Relaxed structures: Fm-3m Al(100) on I-42d CuPN2(101)

10 cells of Al(100) on 4 of CuPN2(101), with [021] along [10-1]; the film is strained by +0.1% and −0.3% in the plane and +0.3% along its normal. The learned potential PET-MAD placed the film on the substrate, for up to three pairs of terminations. DFT then relaxed up to 6 Å on each side of the interface, with the rest of the substrate held and the rest of the film rigid, and the same atoms of each slab alone.

The interface (Al60Cu40N80P40), relaxed in r2SCAN+rVV10:
220
Lattice="0 8.8651 0 -8.9001 0 0 0 0 44.8" pbc="T T F"
Cu -8.887 6.995 6.889
Cu -4.437 6.995 6.889
N -7.353 8.017 7.002
N -2.903 8.017 7.002
Cu -8.682 0.445 7.706
Cu -4.232 0.445 7.706
N -7.778 2.101 8.311
N -3.328 2.101 8.311
P -4.482 3.327 8.313
P -0.032 3.327 8.313
N -5.594 6.464 8.338
N -1.144 6.464 8.338
P -6.693 7.699 8.409
P -2.243 7.699 8.409
N -5.893 0.247 8.947
N -1.442 0.247 8.947
N -8.145 4.657 8.999
N -3.695 4.657 8.999
P -6.66 1.656 9.388
P -2.21 1.656 9.388
P -8.895 6.029 9.413
P -4.445 6.029 9.413
N -5.538 2.832 9.653
N -1.088 2.832 9.653
N -7.771 7.242 9.656
N -3.321 7.242 9.656
Cu -6.67 4.378 10.291
Cu -2.22 4.378 10.291
Cu -8.893 8.808 10.344
Cu -4.443 8.808 10.344
N -7.431 1.325 10.861
N -2.981 1.325 10.861
N -5.222 5.767 10.881
N -0.772 5.767 10.881
Cu -4.469 2.68 11.327
Cu -0.019 2.68 11.327
Cu -6.676 7.136 11.342
Cu -2.226 7.136 11.342
N -7.789 4.273 12.136
N -3.339 4.273 12.136
N -5.565 8.707 12.141
N -1.115 8.707 12.141
P -6.682 1.048 12.28
P -2.232 1.048 12.28
P -4.455 5.477 12.286
P -0.005 5.477 12.286
N -5.939 2.434 12.781
N -1.489 2.434 12.781
N -8.164 6.867 12.781
N -3.714 6.867 12.781
P -6.675 3.821 13.262
P -2.225 3.821 13.262
P -4.45 8.254 13.262
P 0 8.254 13.262
N -7.788 0.587 13.417
N -3.337 0.587 13.417
N -5.563 5.02 13.417
N -1.113 5.02 13.417
Cu -4.45 2.164 14.224
Cu 0 2.164 14.224
Cu -6.675 6.596 14.224
Cu -2.225 6.596 14.224
N -7.411 3.551 14.705
N -2.961 3.551 14.705
N -5.186 7.983 14.705
N -0.736 7.983 14.705
Cu -6.675 0.506 15.186
Cu -2.225 0.506 15.186
Cu -4.45 4.938 15.186
Cu 0 4.938 15.186
N -5.563 2.082 15.993
N -1.113 2.082 15.993
N -7.788 6.515 15.993
N -3.337 6.515 15.993
P -6.675 3.28 16.148
P -2.225 3.28 16.148
P -4.45 7.713 16.148
P 0 7.713 16.148
N -8.164 0.235 16.63
N -3.714 0.235 16.63
N -5.939 4.668 16.63
N -1.489 4.668 16.63
P -4.45 1.623 17.111
P 0 1.623 17.111
P -6.675 6.055 17.111
P -2.225 6.055 17.111
N -7.788 2.821 17.266
N -3.337 2.821 17.266
N -5.563 7.253 17.266
N -1.113 7.253 17.266
Cu -4.45 4.397 18.073
Cu 0 4.397 18.073
Cu -6.675 8.83 18.073
Cu -2.225 8.83 18.073
N -5.186 1.352 18.554
N -0.736 1.352 18.554
N -7.411 5.785 18.554
N -2.961 5.785 18.554
Cu -6.675 2.74 19.035
Cu -2.225 2.74 19.035
Cu -4.45 7.172 19.035
Cu 0 7.172 19.035
N -5.563 4.316 19.842
N -1.113 4.316 19.842
N -7.788 8.749 19.842
N -3.337 8.749 19.842
P -4.45 1.082 19.997
P 0 1.082 19.997
P -6.675 5.514 19.997
P -2.225 5.514 19.997
N -8.164 2.469 20.478
N -3.714 2.469 20.478
N -5.939 6.902 20.478
N -1.489 6.902 20.478
P -6.68 8.288 20.949
P -4.456 3.857 20.96
P 0 3.862 20.982
P -2.227 8.284 20.978
N -5.573 0.633 21.108
N -1.102 0.617 21.132
N -3.332 5.047 21.132
N -7.779 5.058 21.132
Cu -6.714 2.185 21.924
Cu -2.155 2.216 21.858
Cu -4.424 6.626 21.9
Cu -0.026 6.611 21.963
N -5.237 3.602 22.398
N -0.718 3.627 22.443
N -7.438 7.992 22.367
N -2.953 7.983 22.422
Cu -4.402 0.512 22.842
Cu -2.226 4.989 22.938
Cu -0.024 0.56 22.971
Cu -6.759 4.948 22.958
N -3.308 2.129 23.498
N -5.537 6.497 23.62
N -7.764 2.157 23.694
N -1.074 6.548 23.748
P -4.44 3.274 23.783
P -6.613 7.739 23.769
P -0.019 3.323 23.927
P -2.225 7.738 23.9
N -5.859 0.253 24.147
N -1.525 0.259 24.369
N -3.719 4.645 24.373
N -8.166 4.709 24.503
P -6.701 1.505 24.828
P -2.321 1.64 24.789
P -4.48 6.088 24.814
P -8.838 6.205 24.904
N -7.676 7.363 24.942
N -5.456 2.7 25.022
N -1.176 2.839 24.969
N -3.332 7.222 24.997
Cu -6.604 4.316 25.841
Cu -2.494 4.029 25.989
N -5.214 5.819 26.262
N -0.516 6.24 26.424
Cu -7.419 8.832 26.377
Al -4.176 2.099 26.452
Cu -2.504 6.801 26.816
Al -6.315 6.749 27.511
Al -4.09 4.882 27.558
Al -1.013 4.985 27.747
Al -0.236 7.688 27.685
Al -2.904 0.012 27.921
Al -8.417 1.482 27.932
Al -5.646 0.561 27.994
Al -2.043 2.556 28.023
Al -7.327 3.989 28.071
Al -2.101 6.786 29.591
Al -5.567 5.021 29.848
Al -8.264 5.976 29.765
Al -4.715 7.682 29.802
Al -1.139 0.57 29.94
Al -3.837 1.537 29.929
Al -6.478 2.317 29.926
Al -0.257 3.263 29.938
Al -7.426 8.567 29.924
Al -2.934 4.151 29.978
Al -5.589 0.577 31.916
Al -8.251 1.473 31.92
Al -2.026 2.36 31.916
Al -4.708 3.265 31.901
Al -7.369 4.156 31.887
Al -1.135 5.065 31.862
Al -3.803 5.94 31.852
Al -6.498 6.8 31.853
Al -0.297 7.687 31.878
Al -2.938 8.574 31.872
Al -1.148 0.597 33.879
Al -3.818 1.484 33.879
Al -6.488 2.37 33.879
Al -0.258 3.257 33.879
Al -2.928 4.144 33.879
Al -5.598 5.03 33.879
Al -8.268 5.917 33.879
Al -2.038 6.803 33.879
Al -4.708 7.69 33.879
Al -7.378 8.576 33.879
Al -5.595 0.596 35.895
Al -8.265 1.483 35.895
Al -2.035 2.369 35.895
Al -4.705 3.256 35.895
Al -7.375 4.142 35.895
Al -1.145 5.029 35.895
Al -3.815 5.915 35.895
Al -6.485 6.802 35.895
Al -0.255 7.688 35.895
Al -2.925 8.575 35.895
Al -1.145 0.596 37.926
Al -3.815 1.482 37.926
Al -6.485 2.369 37.926
Al -0.255 3.255 37.926
Al -2.925 4.142 37.926
Al -5.595 5.028 37.926
Al -8.265 5.915 37.926
Al -2.035 6.801 37.926
Al -4.705 7.688 37.926
Al -7.375 8.574 37.926

The strained slab of Fm-3m Al(100) alone (Al60), relaxed in r2SCAN+rVV10:
60
Lattice="0 8.8651 0 -8.9001 0 0 0 0 24" pbc="T T F"
Al -5.581 0.595 7.063
Al -8.251 1.482 7.063
Al -2.021 2.368 7.063
Al -4.691 3.255 7.063
Al -7.361 4.141 7.063
Al -1.131 5.028 7.063
Al -3.801 5.914 7.063
Al -6.471 6.801 7.063
Al -0.241 7.687 7.063
Al -2.911 8.574 7.063
Al -1.131 0.595 9.032
Al -3.801 1.482 9.032
Al -6.471 2.368 9.032
Al -0.241 3.255 9.032
Al -2.911 4.141 9.032
Al -5.581 5.028 9.032
Al -8.251 5.914 9.032
Al -2.021 6.801 9.032
Al -4.691 7.687 9.032
Al -7.361 8.574 9.032
Al -5.581 0.595 11.048
Al -8.251 1.482 11.048
Al -2.021 2.368 11.048
Al -4.691 3.255 11.048
Al -7.361 4.141 11.048
Al -1.131 5.028 11.048
Al -3.801 5.914 11.048
Al -6.471 6.801 11.048
Al -0.241 7.687 11.048
Al -2.911 8.574 11.048
Al -1.131 0.595 13.012
Al -3.801 1.482 13.012
Al -6.471 2.368 13.012
Al -0.241 3.255 13.012
Al -2.912 4.141 13.012
Al -5.582 5.028 13.012
Al -8.252 5.914 13.012
Al -2.022 6.801 13.012
Al -4.691 7.687 13.012
Al -7.362 8.574 13.012
Al -5.579 0.594 15.027
Al -8.248 1.481 15.027
Al -2.018 2.367 15.027
Al -4.689 3.254 15.027
Al -7.359 4.14 15.027
Al -1.129 5.027 15.027
Al -3.799 5.913 15.027
Al -6.468 6.8 15.027
Al -0.238 7.686 15.027
Al -2.909 8.573 15.027
Al -1.129 0.594 17.059
Al -3.799 1.48 17.059
Al -6.469 2.367 17.059
Al -0.239 3.253 17.059
Al -2.909 4.14 17.059
Al -5.579 5.026 17.059
Al -8.249 5.913 17.059
Al -2.019 6.799 17.059
Al -4.689 7.686 17.059
Al -7.359 8.572 17.059
